Relaxed point defects in Sr4Zr2SiGeO12 (R-3)

Each is one defect in a periodic cell, named by the atoms that it adds and removes. Nearby atoms may have rearranged, and its site needn't be the most stable one. Unless it was free, the lattice is the bulk crystal's, which may come from another functional.

One interstitial H atom (Ge3HO36Si3Sr12Zr6, net moment 1 μB), relaxed in r2SCAN with the lattice free:
61
Lattice="8.3183 4.7997 0.0153 0.0195 -3.2048 9.0398 -8.2466 -20.8654 18.0496" pbc="T T T"
O 2.748 -0.069 3.4
O 6.93 2.467 3.461
Ge 2.791 -1.603 4.513
O -1.354 -5.696 5.58
Sr 0.021 -3.195 5.635
O 2.824 -3.136 5.642
O 4.064 -0.766 5.625
Zr 5.56 0.008 6.822
Sr -0.052 -6.418 7.789
Sr 2.786 -1.611 7.903
O 4.317 -4.006 8.008
O 5.538 -1.742 7.973
O 7.079 0.816 8.001
O 1.328 -3.949 8.064
Si -2.729 -8.005 9.021
H 1.251 -6.21 9.66
O -1.45 -7.205 10.032
O -2.699 -9.463 10.09
O 4.29 -2.487 10.073
O 1.559 -7.601 10.174
Sr 2.897 -4.71 10.201
O -0.091 -4.524 10.199
Zr -2.729 -11.223 11.222
Zr 0.033 -6.374 11.227
O -1.232 -10.461 12.439
O -0.031 -8.074 12.445
Sr 2.82 -8.021 12.44
O 1.548 -5.645 12.415
Sr 5.597 -3.195 12.427
O 4.195 -5.54 12.496
Ge 0.047 -9.613 13.528
O -4.093 -13.707 14.633
O -1.429 -13.605 14.636
O 0.117 -11.149 14.649
Sr -5.481 -16.04 14.662
Sr -2.736 -11.233 14.673
O 1.328 -8.786 14.654
Zr 0.072 -12.847 15.846
Zr 2.803 -8.037 15.896
Sr -2.71 -14.437 16.917
O -4.142 -16.735 17.001
O 0.057 -14.594 16.972
O 1.611 -12.071 17.007
O -1.403 -11.947 17.031
O 2.764 -9.786 17.048
Si -5.437 -16.093 18.04
Si 0.057 -16.037 18.071
O -5.331 -17.581 19.045
O -1.265 -15.229 19.025
O -6.984 -20.033 19.083
O -4.211 -15.252 19.087
Sr -2.675 -17.641 19.188
Sr 0.044 -12.851 19.199
Zr -5.456 -19.234 20.257
Sr 0.072 -16.036 21.447
O -3.981 -18.472 21.488
O -2.737 -16.119 21.46
O 1.454 -13.532 21.493
Ge -2.693 -17.644 22.58
O -6.848 -21.738 23.605
O -2.636 -19.176 23.683
